Relaxed crystal structures

HgIn4P4S (Cm), relaxed in r2SCAN+rVV10:
{"group": "Cm", "cell": {"a": 13.835, "b": 4.16, "c": 10.213, "beta": 119.69}, "sites": [["Hg", "2a", 0, 0, 0], ["In", "2a", 0.7817, 0, 0.1748], ["In", "2a", 0.5796, 0, 0.3748], ["In", "2a", 0.3808, 0, 0.5722], ["In", "2a", 0.1824, 0, 0.7737], ["P", "2a", -0.0196, 0, 0.2279], ["P", "2a", 0.7797, 0, 0.4246], ["P", "2a", 0.582, 0, 0.6264], ["S", "2a", 0.3789, 0, 0.8177], ["P", "2a", 0.1866, 0, 0.023]]}
